Relaxed surfaces of Mn2B2Ga (Cmmm)

Miller indices refer to the conventional cell with roughly a = 2.9 Å, b = 11.1 Å, c = 3.0 Å. A slab's termination, or an adsorbate's site, needn't be the most stable one. Unless it was free, the lattice is the bulk crystal's, which may come from another functional.

A (010) slab (16 B, 8 Ga and 16 Mn atoms, net moment 1.7 μB), relaxed in r2SCAN:
40
Lattice="5.9667 0 0 2.9833 6.1079 0 0 0 25.2018" pbc="T T F"
Ga 2.983 3.126 7.095
Ga 2.983 6.036 7.095
Mn 1.492 1.527 8.592
Mn 4.475 1.527 8.592
Mn 4.502 4.581 8.704
Mn 7.432 4.581 8.704
B 2.983 0.011 9.399
B 5.967 3.043 9.399
B 2.983 3.082 9.44
B 2.983 6.08 9.44
B 1.496 0.017 10.302
B 4.471 0.017 10.302
B 1.488 3.037 10.302
B 4.479 3.037 10.302
Mn 2.983 1.53 10.998
Mn 5.967 1.524 10.998
Mn 2.983 4.581 11.102
Mn 5.967 4.581 11.066
Ga 1.505 0.055 12.601
Ga 4.462 0.055 12.601
Ga 1.479 2.999 12.601
Ga 4.488 2.999 12.601
Mn 2.983 4.581 14.1
Mn 5.967 4.581 14.136
Mn 2.983 1.53 14.204
Mn 5.967 1.524 14.204
B 1.496 0.017 14.9
B 4.471 0.017 14.9
B 1.488 3.037 14.9
B 4.479 3.037 14.9
B 2.983 0.011 15.803
B 5.967 3.043 15.803
B 2.983 3.082 15.762
B 2.983 6.08 15.762
Mn 4.502 4.581 16.498
Mn 7.432 4.581 16.498
Mn 1.492 1.527 16.61
Mn 4.475 1.527 16.61
Ga 2.983 3.126 18.107
Ga 2.983 6.036 18.107

A (010) slab (8 B, 4 Ga and 8 Mn atoms), relaxed in r2SCAN with the first 6 atoms held:
20
Lattice="2.9833 0 0 0 6.1079 0 0 0 23.6492" pbc="T T F"
Ga 0 0 11.048
Ga 0 3.054 11.048
Mn 1.492 1.527 12.601
Mn 1.492 4.581 12.601
B 0 0 13.336
B 0 3.054 13.336
Mn 0 1.527 7.146
Mn 0 4.581 7.146
B 1.492 0 7.835
B 1.492 3.054 7.835
B 0 0 8.764
B 0 3.054 8.764
Mn 1.492 1.527 9.479
Mn 1.492 4.581 9.479
B 1.492 0 14.223
B 1.492 3.054 14.223
Mn 0 1.527 14.966
Mn 0 4.581 14.966
Ga 1.492 0 16.621
Ga 1.492 3.054 16.621

A (041) slab (12 B, 6 Ga and 12 Mn atoms, net moment 0.2 μB), relaxed in r2SCAN:
30
Lattice="2.9833 0 0 1.4917 8.1931 0 0 0 25.1182" pbc="T T F"
B 1.492 2.39 7.198
Mn 1.492 4.642 7.295
Ga 2.983 6.804 7.311
B 2.983 3.038 7.441
Mn 2.983 0.836 7.581
B 1.492 0.126 9.149
Mn 1.492 2.369 9.41
Ga 2.983 4.553 9.476
Mn 1.492 6.726 9.648
B 2.983 0.736 9.823
B 2.983 6.076 11.209
Mn 1.492 0.097 11.381
Ga 2.983 2.254 11.568
Mn 1.492 4.45 11.669
B 1.492 6.668 11.881
B 2.983 3.802 13.238
Mn 2.983 6.019 13.449
Ga 2.983 0.023 13.55
Mn 1.492 2.179 13.737
B 1.492 4.393 13.909
B 2.983 1.541 15.296
Mn 2.983 3.744 15.47
Ga 1.492 5.917 15.643
Mn 2.983 8.101 15.709
B 1.492 2.151 15.969
Mn 2.983 1.44 17.537
B 1.492 7.432 17.677
Ga 1.492 3.666 17.807
Mn 2.983 5.827 17.823
B 2.983 8.08 17.92

A (061) slab (28 B, 14 Ga and 28 Mn atoms, net moment 0.3 μB), relaxed in r2SCAN:
70
Lattice="2.9833 0 0 0 21.3317 0 0 0 25.2253" pbc="T T F"
Ga 0 21.328 7.115
B 0 3.698 7.612
Mn 1.492 2.106 7.692
Mn 0 12.869 7.732
B 1.492 14.436 7.672
B 1.492 4.29 7.963
B 0 15.039 8.038
Mn 0 5.884 8.12
Mn 1.492 16.642 8.16
Ga 1.492 7.996 8.511
Ga 0 18.766 8.467
B 1.492 11.845 9.032
B 0 1.188 9.123
Mn 0 10.135 9.146
Mn 1.492 20.842 9.245
Mn 0 3.319 9.792
Mn 1.492 13.952 9.846
B 1.492 1.646 9.894
B 0 12.278 9.851
Ga 1.492 5.422 10.267
Ga 0 16.06 10.27
B 1.492 9.153 10.604
B 0 19.853 10.625
Mn 0 7.52 10.825
Mn 1.492 18.19 10.768
Mn 1.492 11.287 11.164
Mn 0 0.667 11.261
B 0 9.644 11.37
B 1.492 20.312 11.405
Ga 1.492 2.776 11.875
Ga 0 13.365 11.921
B 0 17.244 12.206
B 1.492 6.605 12.254
Mn 0 4.92 12.405
Mn 1.492 15.53 12.395
Mn 1.492 8.77 12.83
Mn 0 19.38 12.82
B 0 7.056 13.019
B 1.492 17.695 12.971
Ga 0 10.936 13.304
Ga 1.492 0.192 13.351
B 1.492 3.989 13.82
B 0 14.657 13.856
Mn 0 2.301 13.964
Mn 1.492 13.013 14.061
Mn 0 16.781 14.4
Mn 1.492 6.111 14.457
B 0 4.448 14.6
B 1.492 15.147 14.621
Ga 0 8.24 14.955
Ga 1.492 18.878 14.959
B 1.492 1.323 15.331
Mn 1.492 10.348 15.379
B 0 12.023 15.374
Mn 0 20.981 15.433
Mn 1.492 3.458 15.98
B 0 1.78 16.102
Mn 0 14.165 16.08
B 1.492 12.455 16.193
Ga 1.492 16.305 16.715
Ga 0 5.534 16.759
Mn 1.492 7.658 17.066
Mn 0 18.417 17.105
B 0 9.261 17.187
B 1.492 20.01 17.263
Mn 1.492 0.863 17.533
Mn 0 11.431 17.493
B 1.492 9.864 17.553
B 0 20.602 17.614
Ga 0 2.973 18.11
